Relaxed point defects in Y5Ag2Sb2 (Cmce)

Each is one defect in a periodic cell, named by the atoms that it adds and removes. Nearby atoms may have rearranged, and its site needn't be the most stable one. Unless it was free, the lattice is the bulk crystal's, which may come from another functional.

One Sb vacancy (Ag12Sb11Y30, net moment 11.4 μB), relaxed in r2SCAN+rVV10:
53
Lattice="0 -8.0066 7.89 7.7169 12.01 0 -7.7169 12.01 0" pbc="T T T"
Sb -3.165 8.082 0.025
Sb 4.524 12.01 0
Y 7.663 12.01 0
Sb 3.154 16.052 0.025
Y 0 7.96 0.053
Ag -0.003 21.074 0.946
Ag -0.02 4.99 1.047
Ag 0.024 13.049 0.998
Y 2.013 18.746 1.243
Y 2.122 2.491 1.331
Y -2.095 2.623 1.337
Y -1.97 10.687 1.304
Y 2.032 10.65 1.307
Y -2.049 18.67 1.274
Y -5.656 10.628 2.572
Y 5.654 10.65 2.636
Y -1.985 14.73 2.644
Y -2.098 6.607 2.675
Y 2.06 6.636 2.665
Y 2.02 14.708 2.656
Ag 0.026 0.973 2.92
Ag 0.011 17.085 2.941
Ag -0.014 9.035 2.961
Sb -3.185 12.074 3.815
Y 0.018 3.958 3.903
Sb -4.588 8.007 3.945
Sb 4.557 8.007 3.945
Y 7.707 8.007 3.945
Sb 3.17 12.035 3.933
Sb 3.17 3.978 3.957
Y 0.018 12.055 3.987
Sb -3.185 3.939 4.075
Ag 0.011 -1.071 4.949
Ag -0.014 6.978 4.929
Ag 0.026 15.041 4.97
Y -1.985 1.283 5.246
Y 2.02 1.306 5.234
Y -2.098 9.406 5.215
Y 2.06 9.378 5.225
Y -5.656 5.385 5.318
Y 5.654 5.363 5.254
Y -2.049 -2.657 6.616
Y 2.013 -2.733 6.647
Y -1.97 5.327 6.586
Y 2.032 5.363 6.583
Y -2.095 13.39 6.553
Y 2.122 13.523 6.559
Ag -0.02 11.023 6.843
Ag -0.003 -5.06 6.944
Ag 0.024 2.964 6.892
Y 0 8.053 7.837
Sb 3.154 -0.039 7.865
Sb -3.165 7.931 7.865
